Relaxed crystal structures

Sc3C2Cl (P63/mmc), relaxed in r2SCAN:
{"group": "P6_3/mmc", "cell": {"a": 3.394, "c": 18.036}, "sites": [["Sc", "2a", 0, 0, 0], ["Sc", "4f", "1/3", "2/3", 0.1365], ["C", "4f", "1/3", "2/3", 0.5803], ["Cl", "2b", 0, 0, 0.25]]}

Sc4NbC4I (R-3m), relaxed in r2SCAN:
{"group": "R-3m", "cell": {"a": 3.372, "c": 44.733}, "sites": [["Nb", "3a", 0, 0, 0], ["C", "6c", 0, 0, 0.3062], ["Sc", "6c", 0, 0, 0.3912], ["C", "6c", 0, 0, 0.09], ["Sc", "6c", 0, 0, 0.2207], ["I", "3b", 0, 0, 0.5]]}

Sc4NbC4Br (R-3m), relaxed in r2SCAN:
{"group": "R-3m", "cell": {"a": 3.326, "c": 43.806}, "sites": [["Nb", "3a", 0, 0, 0], ["C", "6c", 0, 0, 0.3054], ["Sc", "6c", 0, 0, 0.3929], ["C", "6c", 0, 0, 0.0925], ["Sc", "6c", 0, 0, 0.2173], ["Br", "3b", 0, 0, 0.5]]}

Sc4TaC4Br (P63/mmc), relaxed in r2SCAN:
{"group": "P6_3/mmc", "cell": {"a": 3.319, "c": 29.164}, "sites": [["Ta", "2a", 0, 0, 0], ["C", "4f", "1/3", "2/3", 0.0416], ["Sc", "4f", "1/3", "2/3", 0.5894], ["C", "4e", 0, 0, 0.1388], ["Sc", "4f", "1/3", "2/3", 0.1743], ["Br", "2d", "1/3", "2/3", 0.75]]}

Sc4VC4Br (R-3m), relaxed in r2SCAN:
{"group": "R-3m", "cell": {"a": 3.29, "c": 43.036}, "sites": [["V", "3a", 0, 0, 0], ["C", "6c", 0, 0, 0.308], ["Sc", "6c", 0, 0, 0.3907], ["C", "6c", 0, 0, 0.0907], ["Sc", "6c", 0, 0, 0.2184], ["Br", "3b", 0, 0, 0.5]]}

Sc4Hf2C4NBr (P-3m1), relaxed in r2SCAN:
{"group": "P-3m1", "cell": {"a": 3.336, "c": 17.356}, "sites": [["N", "1a", 0, 0, 0], ["Hf", "2d", "1/3", "2/3", 0.0789], ["C", "2d", "1/3", "2/3", 0.8528], ["Sc", "2c", 0, 0, 0.2292], ["C", "2d", "1/3", "2/3", 0.3128], ["Sc", "2d", "1/3", "2/3", 0.6279], ["Br", "1b", 0, 0, 0.5]]}

Sc5Ta2C6Br (R-3m), relaxed in r2SCAN:
{"group": "R-3m", "cell": {"a": 3.279, "c": 59.741}, "sites": [["Sc", "3a", 0, 0, 0], ["C", "6c", 0, 0, 0.3567], ["Ta", "6c", 0, 0, 0.2896], ["C", "6c", 0, 0, 0.0641], ["Sc", "6c", 0, 0, 0.4209], ["C", "6c", 0, 0, 0.2215], ["Sc", "6c", 0, 0, 0.1293], ["Br", "3b", 0, 0, 0.5]]}

Sc4WC4Te (R-3m), relaxed in r2SCAN:
{"group": "R-3m", "cell": {"a": 3.281, "c": 45.266}, "sites": [["W", "3a", 0, 0, 0], ["C", "6c", 0, 0, 0.3073], ["Sc", "6c", 0, 0, 0.39], ["C", "6c", 0, 0, 0.0883], ["Sc", "6c", 0, 0, 0.2213], ["Te", "3b", 0, 0, 0.5]]}

Sc6Ta3C8Br (P-3m1), relaxed in r2SCAN:
{"group": "P-3m1", "cell": {"a": 3.258, "c": 25.222}, "sites": [["Ta", "1a", 0, 0, 0], ["C", "2d", "1/3", "2/3", 0.0484], ["Sc", "2d", "1/3", "2/3", 0.8961], ["C", "2c", 0, 0, 0.1594], ["Ta", "2d", "1/3", "2/3", 0.2077], ["C", "2d", "1/3", "2/3", 0.7435], ["Sc", "2c", 0, 0, 0.3121], ["C", "2d", "1/3", "2/3", 0.3696], ["Sc", "2d", "1/3", "2/3", 0.5886], ["Br", "1b", 0, 0, 0.5]]}

Sc6Ta3C8Br (P63/mmc), relaxed in r2SCAN:
{"group": "P6_3/mmc", "cell": {"a": 3.258, "c": 50.39}, "sites": [["Ta", "2a", 0, 0, 0], ["C", "4f", "1/3", "2/3", 0.0242], ["Sc", "4f", "1/3", "2/3", 0.552], ["C", "4e", 0, 0, 0.0798], ["Ta", "4f", "1/3", "2/3", 0.104], ["C", "4f", "1/3", "2/3", 0.6284], ["Sc", "4e", 0, 0, 0.1562], ["C", "4f", "1/3", "2/3", 0.185], ["Sc", "4f", "1/3", "2/3", 0.7059], ["Br", "2b", 0, 0, 0.25]]}
